Relaxed structures: amorphous Ge28Si23Se49

A learned potential made each cell by melting and quenching, and DFT then relaxed it at 0 K.

A cell of the glass, with its volume free (28 Ge, 49 Se and 23 Si atoms), relaxed in r2SCAN+rVV10:
100
Lattice="13.9021 0 0 0 13.9021 0 0 0 13.9021" pbc="T T T"
Se 6.68 4.528 0.023
Ge 1.525 3.502 0.207
Si 10.847 0.968 0.556
Se 13.246 8.861 0.564
Ge 2.973 7.433 0.894
Ge 5.538 0.389 0.984
Se 6.925 8.72 1.015
Si 8.556 3.867 1.131
Se 3.016 0.206 1.248
Se 5.974 11.941 1.2
Se 13.715 12.255 1.387
Si 3.03 5.049 1.51
Se 9.391 13.332 1.469
Se 9.636 5.816 1.644
Se 12.849 4.036 1.692
Ge 3.35 11.566 1.677
Si 5.281 4.396 1.885
Ge 5.084 7.716 2.271
Ge 12.097 1.903 2.407
Si 13.402 10.197 2.415
Si 5.81 2.199 2.571
Si 11.361 5.171 3.014
Se 8.059 2.675 3.069
Ge 6.385 5.896 3.477
Se 1.403 9.558 3.464
Se 12.593 7.017 3.62
Se 11.483 10.508 3.582
Se 2.19 5.126 3.723
Ge 6.122 11.674 3.693
Ge 2.513 0.195 3.797
Ge 0.276 1.469 3.819
Ge 5.302 9.34 4.195
Se 8.415 11.226 4.156
Ge 10.367 1.799 4.304
Se 8.988 7.585 4.439
Ge 4.643 1.41 4.553
Si 11.104 8.459 4.617
Ge 4.307 5.729 4.748
Ge 2.195 11.555 4.657
Se 10.835 4.112 4.941
Si 7.578 9.307 5.041
Ge 5.815 13.39 5.537
Se 12.719 0.978 5.921
Ge 0.687 2.795 5.9
Ge 4.794 3.577 5.893
Se 8.001 0.314 6.032
Ge 3.987 10.441 5.983
Se 0.374 11.495 6.306
Se 7.102 3.821 6.602
Se 2.163 0.926 6.83
Ge 4.156 7.161 6.784
Se 11.756 8.472 6.809
Se 2.572 8.875 7.125
Si 0.302 13.556 7.123
Si 7.411 9.274 7.365
Se 10.435 11.794 7.488
Ge 4.597 12.368 7.468
Ge 0.256 4.739 7.637
Ge 9.826 9.493 7.84
Si 8.459 12.885 7.837
Ge 2.671 5.582 7.97
Se 9.833 5.585 8.047
Se 6.247 7.411 8.08
Se 3.978 3.468 8.311
Ge 6.716 11.345 8.343
Si 6.312 3.269 8.641
Se 13.124 13.667 9.126
Se 6.057 1.058 9.155
Se 9.858 2.1 9.222
Ge 11.584 6.42 9.554
Si 8.277 0.503 9.66
Se 0.373 3.296 9.744
Si 9.323 4.291 9.829
Se 2.47 11.675 9.784
Se 2.202 6.632 10.047
Se 10.645 9.097 10.074
Ge 2.358 1.62 10.306
Se 7.088 4.386 10.437
Si 0.596 12.566 10.596
Si 7.12 11.219 10.721
Si 1.52 4.796 11.15
Se 10.696 5.085 11.426
Si 8.806 9.66 11.365
Se 7.862 7.621 11.626
Se 5.281 10.173 11.594
Se 13.208 10.916 11.552
Si 7.746 13.293 11.734
Ge 3.43 12.54 11.934
Se 3.199 3.418 11.963
Se 1.167 0.21 12.18
Se 6.157 0.88 12.624
Se 11.47 13.751 12.576
Se 4.365 6.928 12.758
Se 0.399 5.471 12.924
Si 6.077 8.357 12.865
Si 9.525 12.65 13.184
Se 9.711 10.383 13.351
Se 2.554 10.539 13.373
Se 9.665 2.642 13.467
Si 0.256 10.748 13.595

A cell of the glass, with its volume free (28 Ge, 49 Se and 23 Si atoms), relaxed in r2SCAN+rVV10:
100
Lattice="13.9839 0 0 0 13.9839 0 0 0 13.9839" pbc="T T T"
Si 11.42 1.845 0.087
Se 7.047 2.301 0.137
Se 4.747 6.361 0.436
Se 11.983 10.318 0.518
Se 10.35 3.718 0.888
Se 5.903 9.623 0.913
Si 1.349 2.787 1.03
Se 0.976 7.704 1.185
Si 13.657 5.837 1.32
Ge 9.114 13.457 1.285
Si 11.468 -0.001 1.462
Se 8.338 6.858 1.592
Si 6.197 7.549 1.794
Se 2.363 0.96 1.919
Si 7.605 1.19 2.097
Se 8.243 11.439 2.327
Se 0.785 4.255 2.661
Si 12.523 10.426 2.751
Se 5.72 0.168 2.877
Se 12.133 6.527 2.899
Se 12.877 0.93 3.03
Se 5.003 4.178 3.125
Ge 13.69 8.38 3.095
Se 0.366 11.766 3.202
Ge 10.231 3.707 3.393
Ge 3.35 5.992 3.358
Se 8.014 2.661 3.763
Ge 8.875 5.985 3.81
Si 6.807 12.393 3.841
Se 5.444 7.668 3.974
Ge 10.695 10.583 4.325
Se 4.987 11.094 4.353
Ge 6.466 5.47 4.499
Ge 11.209 1.645 4.634
Ge 10.254 13.136 4.66
Ge 9.936 8.143 4.906
Se 1.133 8.625 5.031
Ge 1.095 0.577 5.262
Si 0.524 10.845 5.325
Se 2.943 2.204 5.481
Se 8.019 12.832 5.752
Si 12.322 10.882 6.123
Ge 6.686 1.24 6.248
Se 13.844 4.395 6.242
Se 3.177 5.836 6.178
Se 11.654 7.29 6.341
Ge 13.05 1.673 6.42
Ge 4.054 11.867 6.446
Se 8.205 8.854 6.627
Ge 1.689 12.528 6.646
Si 2.074 3.839 6.711
Si 5.383 5.243 6.675
Se 11.703 13.037 6.771
Se 8.885 5.011 7.027
Se 4.344 9.862 7.717
Se 5.22 13.593 7.741
Se 5.421 3.263 7.751
Ge 11.85 9.202 7.777
Si 8.087 6.904 7.951
Se 8.414 1.533 8.087
Se 5.853 6.722 8.362
Se 12.182 2.385 8.633
Si 13.647 4.112 8.581
Se 1.418 7.935 8.613
Ge 9.566 9.571 8.621
Ge 7.653 3.81 8.923
Se 1.894 3.615 8.97
Ge 1.183 11.89 9.024
Si 2.533 9.861 9.137
Ge 9.129 11.977 9.204
Si 13.289 8.294 9.484
Ge 6.631 12.58 9.457
Ge 12.664 11.571 9.692
Se 9.083 7.541 9.883
Ge 13.087 5.961 10.181
Se 2.74 13.442 10.336
Ge 7.527 0.725 10.359
Se 5.391 1.874 11.001
Ge 4.775 12.016 11.008
Si 3.785 9.827 11.09
Se 5.597 8.45 11.316
Se 13.283 9.698 11.255
Se 0.126 1.493 11.532
Se 0.932 5.792 11.741
Se 9.534 11.56 11.699
Ge 11.655 12.875 11.734
Se 11.422 5.377 11.841
Se 10.537 1.167 11.958
Si 1.657 0.035 12.362
Ge 8.484 13.733 12.684
Si 5.529 0.944 13.047
Se 2.647 9.372 13.001
Si 13.292 4.905 13.099
Se 5.482 12.605 13.246
Si 4.669 8.415 13.416
Si 13.551 2.589 13.511
Se 2.914 3.584 13.551
Se 0.834 12.28 13.603
Ge 3.292 1.232 13.7
Si 12.523 12.477 13.963

A cell of the glass, with its volume free (28 Ge, 49 Se and 23 Si atoms), relaxed in r2SCAN+rVV10:
100
Lattice="14.1327 0 0 0 14.1327 0 0 0 14.1327" pbc="T T T"
Se 5.63 4.451 0.491
Ge 1.656 12.197 0.525
Si 12.104 4.458 0.633
Si 13.248 7.444 0.619
Ge 6.777 8.235 0.789
Ge 9.376 8.374 0.941
Se 9.964 13.458 0.956
Se 12.528 9.561 1.062
Se 2.864 7.956 1.25
Ge 3.227 10.344 1.243
Ge 9.933 3.662 1.278
Ge 7.913 12.235 1.293
Se 3.448 13.907 1.517
Ge 9.705 1.361 2.233
Si 13.102 5.836 2.37
Se 7.333 1.865 2.46
Ge 8.537 10.157 2.562
Ge 13.022 13.868 2.726
Se 0.544 1.652 2.888
Ge 6.243 9.329 2.919
Ge 6.957 13.712 2.935
Se 0.745 12.158 3.148
Si 1.949 14.118 3.271
Ge 9.696 4.755 3.434
Se 7.528 5.792 3.422
Ge 4.715 12.967 3.441
Se 0.895 5.207 3.477
Ge 4.179 10.577 3.506
Se 11.388 6.449 3.784
Ge 10.305 0.936 4.634
Si 9.252 10.99 4.687
Se 1.073 8.833 4.753
Se 11.509 10.626 4.838
Ge 8.522 13.315 4.757
Se 3.39 0.08 5.03
Si 12.473 0.016 5.138
Se 4.494 4.356 5.051
Si 9.738 3.165 5.273
Si 6.672 4.964 5.347
Si 1.285 6.672 5.259
Se 4.883 8.055 5.513
Ge 3.118 9.941 5.745
Si 3.581 6.273 5.939
Se 7.545 2.89 6.103
Se 8.061 9.806 6.289
Si 11.935 12.259 6.401
Se 6.798 13.305 6.391
Se 13.835 1.337 6.506
Se 13.881 5.915 6.804
Se 10.743 4.227 7.029
Se 7.355 6.189 7.149
Se 13.97 11.741 7.357
Si 8.017 11.744 7.511
Si 8.579 4.343 7.733
Si 10.21 12.394 8.019
Si 0.054 13.896 8.123
Ge 3.591 6.1 8.35
Se 9.627 0.456 8.415
Si 0.284 7.057 8.73
Se 2.296 8.125 8.685
Se 2.203 14.027 8.902
Se 2.515 4.097 9.092
Se 12.636 8.434 9.065
Se 5.982 1.178 9.242
Se 7.073 11.828 9.591
Se 12.716 0.129 9.843
Se 8.687 3.776 9.837
Se 5.453 6.479 9.816
Se 10.42 11.024 9.847
Si 7.811 14.047 9.768
Si 0.947 5.338 10.193
Ge 6.343 3.228 10.476
Ge 12.656 10.372 10.568
Se 13.449 3.879 10.788
Ge 2.726 10.452 10.82
Si 13.623 12.607 11.136
Si 1.673 13.572 11.094
Si 4.438 6.918 11.843
Se 4.779 9.255 11.785
Se 8.731 0.145 11.868
Ge 2.081 6.218 12.133
Se 3.438 12.527 12.064
Ge 7.298 1.969 12.359
Ge 4.341 3.291 12.436
Se 1.87 1.314 12.471
Si 0.369 3.03 12.617
Se 8.09 5.881 12.556
Se 1 9.93 12.566
Se 9.463 9.822 13.047
Ge 11.772 10.27 12.958
Se 12.504 12.635 13.109
Se 5.254 1.205 13.245
Se 11.919 6.221 13.296
Si 6.077 6.425 13.514
Se 6.591 12.015 13.463
Ge 1.208 7.862 13.665
Se 1.739 4.455 13.807
Se 12.752 2.411 13.937
Ge 7.939 3.84 13.882
Ge 5.32 10.106 14.095

A cell of the glass, with its volume free (28 Ge, 49 Se and 23 Si atoms), relaxed in r2SCAN+rVV10:
100
Lattice="14.199 0 0 0 14.199 0 0 0 14.199" pbc="T T T"
Si 5.083 0.385 0.157
Ge 3.381 12.838 0.188
Ge 10.669 1.385 0.487
Se 7.427 3.189 0.849
Se 7.01 11.186 0.805
Si 10.446 5.678 0.999
Ge 3.584 8.89 1.017
Ge 7.25 13.654 0.989
Se 12.465 4.593 1.317
Se 10.267 9.569 1.3
Si 12.756 0.631 1.409
Ge 4.612 11.087 1.446
Se 4.65 1.844 1.87
Se 4.827 7.074 1.873
Se 1.339 8.965 1.874
Si 9.001 2.072 2.127
Se 12.619 12.64 2.127
Se 1.969 13.219 2.138
Se 1.278 2.823 2.53
Si 2.765 1.022 2.8
Ge 1.733 5.558 2.844
Se 9.22 5.88 2.931
Se 7.932 0.289 3.155
Si 13.494 1.888 3.318
Se 12.595 7.722 3.396
Si 9.782 3.759 3.63
Ge 12.195 3.899 3.642
Ge 4.699 10.897 3.976
Si 4.33 7.387 4.131
Ge 13.769 5.766 4.255
Se 8.592 10.27 4.361
Se 3.08 9.238 4.612
Se 3.15 5.624 4.859
Se 13.698 0.315 4.989
Si 3.346 0.792 4.997
Si 6.498 9.799 5.161
Se 6.293 7.52 5.302
Ge 4.401 12.912 5.408
Si 13.018 8.503 5.469
Se 4.821 2.335 5.647
Se 14.112 10.44 5.576
Si 9.332 3.534 5.895
Se 9.756 1.32 6.005
Se 11.028 12.339 6.094
Se 6.646 13.199 6.236
Si 1.379 0.757 6.265
Si 9.704 10.566 6.331
Se 14.006 6.723 6.481
Se 7.319 4.245 6.769
Se 10.878 4.985 6.812
Se 11.142 8.806 6.908
Si 6.424 11.109 7.119
Se 1.325 2.759 7.241
Ge 12.676 10.983 7.53
Si 3.536 12.791 7.655
Se 1.248 13.091 7.716
Ge 3.761 2.875 7.833
Se 8.343 10.513 8.223
Ge 10.161 0.337 8.287
Se 4.585 10.929 8.569
Si 8.132 3.472 8.733
Se 4.339 0.473 8.809
Si 10.428 4.061 8.833
Se 11.821 2.235 8.935
Se 7.811 1.235 9.111
Se 10.759 7.678 10.106
Se 3.663 6.036 10.171
Se 6.758 4.268 10.397
Se 1.165 8.788 10.416
Se 1.667 2.94 10.722
Si 10.551 5.496 10.669
Ge 2.952 0.828 10.942
Se 12.861 13.534 10.904
Ge 12.623 1.833 11.364
Si 2.432 7.298 11.54
Ge 7.618 1.795 11.624
Si 2.948 4.461 11.746
Ge 8.348 5.429 11.748
Se 9.591 10.594 11.831
Se 8.366 13.462 11.874
Se 7.388 7.592 12.04
Ge 2.341 12.618 12.045
Ge 5.105 1.552 12.181
Se 12.048 4.736 12.164
Ge 9.666 8.229 12.159
Ge 1.67 10.195 12.331
Ge 7.128 11.288 12.289
Ge 10.376 2.589 12.496
Si 0.034 13.297 12.702
Se 3.763 8.887 12.752
Se 4.591 3.74 13.107
Se 1.633 5.828 13.065
Se 12.972 7.806 13.245
Ge 9.095 4.285 13.75
Se 0.116 1.06 13.938
Ge 10.657 11.361 13.916
Ge 0.088 9.558 14.138
Ge 9.423 13.547 14.06
Si 10.902 7.811 14.191
Ge 13.084 11.722 14.165

A cell of the glass, with its volume free (28 Ge, 49 Se and 23 Si atoms), relaxed in r2SCAN+rVV10:
100
Lattice="13.9018 0 0 0 13.9018 0 0 0 13.9018" pbc="T T T"
Se 9.58 1.658 0.097
Si 12.559 9.593 0.208
Ge 9.05 13.247 0.483
Se 5.313 13.437 0.63
Ge 1.556 1.397 0.671
Si 4.396 11.329 0.766
Se 6.129 6.638 1.037
Se 12.075 7.499 1.143
Si 9.693 7.408 1.153
Se 2.2 11.604 1.24
Se 13.139 0.927 1.532
Se 12.609 11.287 1.696
Se 8.883 9.372 1.9
Ge 3.604 4.668 2.036
Se 1.075 5.554 2.036
Se 6.676 3.309 2.102
Se 5.11 10.197 2.599
Si 7.144 5.439 2.661
Se 9.482 5.784 2.73
Se 2.556 2.367 2.814
Ge 8.482 13.08 2.951
Si 3.083 11.057 3.316
Si 13.052 2.124 3.443
Si 0.812 3.788 3.373
Se 10.907 2.931 3.853
Ge 10.298 9.318 3.932
Ge 12.949 9.305 3.942
Se 10.884 13.236 3.988
Se 3.23 13.107 4.25
Se 7.739 0.958 4.415
Se 2.165 9.364 4.502
Ge 9.269 11.442 4.595
Si 6.608 5.927 4.876
Si 9.916 1.184 5.011
Se 4.284 5.913 4.986
Se 13.801 0.821 5.183
Se 6.823 8.182 5.169
Ge 12.227 7.297 5.6
Si 1.151 4.196 5.659
Si 9.042 8.181 5.679
Se 12.965 10.967 5.691
Se 4.177 2.234 6.009
Se 7.922 4.571 6.157
Ge 10.022 5.951 6.269
Se 0.567 6.376 6.254
Si 3.365 4.354 6.393
Se 4.993 10.965 6.436
Ge 2.936 12.31 6.498
Ge 1.265 10.301 6.654
Ge 13.598 2.616 6.765
Se 8.436 11.825 6.764
Ge 11.319 3.558 6.908
Se 10.142 1.429 7.245
Si 8.946 9.69 7.497
Ge 6.181 1.604 7.57
Ge 3.97 0.341 7.789
Si 11.946 8.109 7.977
Si 5.214 10.295 8.549
Se 13.569 13.087 8.457
Ge 3.036 5.151 8.628
Ge 0.531 5.729 8.721
Se 10.9 10.013 8.683
Se 10.44 6.463 8.8
Se 6.636 6.863 8.774
Ge 0.162 1.481 8.944
Si 7.163 9.094 8.968
Ge 12.095 4.622 9.093
Se 13.846 8.016 9.293
Se 3.463 8.986 9.303
Se 5.856 3.324 9.355
Ge 2.512 1.278 9.523
Si 4.466 6.941 9.552
Se 5.535 12.216 9.764
Si 3.668 3.323 10.002
Ge 0.387 12.28 10.606
Se 9.253 3.364 10.742
Se 10.106 13.448 10.792
Ge 13.123 10.007 11.012
Se 7.847 9.637 11.108
Ge 13.118 1.909 11.225
Si 11.478 3.578 11.179
Se 2.284 13.661 11.365
Se 6.845 0.92 11.642
Si 6.256 11.175 11.685
Si 9.079 1.34 11.802
Se 4.607 6.497 11.813
Ge 12.358 13.542 11.781
Si 3.37 4.584 11.917
Se 1.192 5.264 11.968
Ge 11.742 6.695 12.574
Se 10.909 10.265 12.663
Se 4.55 10.111 12.759
Se 0.54 9.206 12.937
Se 9.252 6.73 12.96
Si 6.987 13.001 13.042
Ge 0.342 3.244 13.055
Se 11.915 4.253 13.391
Se 4.08 3.368 13.683
Ge 6.538 4.413 13.718
Ge 11.352 12.426 13.809

A cell of the glass, with its volume free (28 Ge, 49 Se and 23 Si atoms), relaxed in r2SCAN+rVV10:
100
Lattice="13.9055 0 0 0 13.9055 0 0 0 13.9055" pbc="T T T"
Se 1.692 0.161 0.095
Se 13.385 11.123 0.177
Ge 12.274 5.112 0.448
Se 3.65 10.761 0.483
Se 9.64 4.981 0.856
Se 12.748 7.621 0.926
Se 10.117 1.034 1.081
Ge 6.123 4.324 1.128
Se 7.337 12.755 1.107
Se 5.194 7.404 1.239
Se 4.286 2.755 1.595
Ge 10.316 7.858 1.771
Si 8.999 13.49 2.483
Si 3.337 10.309 2.728
Se 7.787 9.779 3
Se 10.727 12.118 2.955
Si 3.889 8.042 3.055
Se 1.898 6.953 3.2
Se 1.151 10.665 3.33
Se 6.354 4.85 3.55
Se 0.66 3.4 3.713
Si 4.43 3.667 3.658
Ge 9.499 3.291 3.769
Se 11.611 1.632 4.03
Se 4.666 11.671 4.001
Se 11.134 5.229 4.096
Se 11.278 8.807 4.055
Si 9.739 10.394 4.08
Se 7.847 0.476 4.258
Ge 2.417 4.916 4.348
Si 6.186 10.042 4.604
Si 12.571 3.641 4.814
Se 5.133 8.041 4.957
Se 4.233 1.942 5.141
Si 1.152 11.56 5.446
Se 1.044 13.829 5.377
Se 12.844 11.157 6.066
Ge 9.073 13.695 6.229
Se 8.519 3.895 6.341
Ge 9.203 11.186 6.265
Ge 11.229 1.004 6.37
Se 6.958 10.559 6.679
Ge 2.392 5.461 6.787
Se 4.823 5.313 7.018
Ge 13.112 13.441 7.026
Si 4.833 3.018 7.082
Ge 11.948 3.257 7.127
Se 1.758 7.684 7.088
Se 3.792 13.203 7.366
Si 2.481 11.226 7.457
Si 7.064 2.692 7.653
Se 7.567 0.479 8.006
Se 12.011 6.776 8.074
Se 8.103 7.073 8.193
Ge 12.642 9.376 8.182
Se 4.144 9.884 8.226
Ge 10.091 4.496 8.307
Si 10.374 10.492 8.285
Ge 1.675 4.049 8.719
Ge 13.558 2.741 8.85
Se 10.881 12.621 8.923
Si 3.546 2.605 9.015
Ge 0.25 0.374 9.146
Si 2.696 0.428 9.14
Se 0.943 11.285 9.143
Ge 5.346 12.018 9.074
Ge 2.307 8.17 9.497
Ge 6.735 3.694 9.833
Si 6.787 6.087 9.786
Se 10.226 2.118 9.966
Se 8.874 10.046 10.047
Si 9.245 7.811 10.058
Ge 4.633 7.166 10.237
Se 1.074 5.796 10.341
Si 11.504 7.101 10.262
Si 12.16 3.165 10.758
Se 3.772 13.211 10.873
Ge 4.711 2.9 11.147
Se 12.837 8.852 11.085
Ge 2.352 11.084 11.266
Ge 13.005 13.63 11.272
Ge 8.453 3.046 11.375
Ge 11.088 11.95 11.375
Se 8.995 13.219 11.604
Ge 11.854 5.303 11.798
Se 7.974 6.821 11.789
Se 5.366 8.994 11.762
Se 4.414 5.365 11.957
Ge 1.441 2.017 12.341
Ge 9.536 4.944 12.43
Si 2.184 5.663 12.371
Se 12.782 1.825 12.56
Si 0.754 12.483 12.594
Se 7.086 1.818 12.923
Se 1.941 7.822 13.143
Si 12.155 9.324 13.302
Si 8.52 0.18 13.595
Si 4.053 8.64 13.582
Se 9.98 9.561 13.714
Se 1.389 4.171 13.826
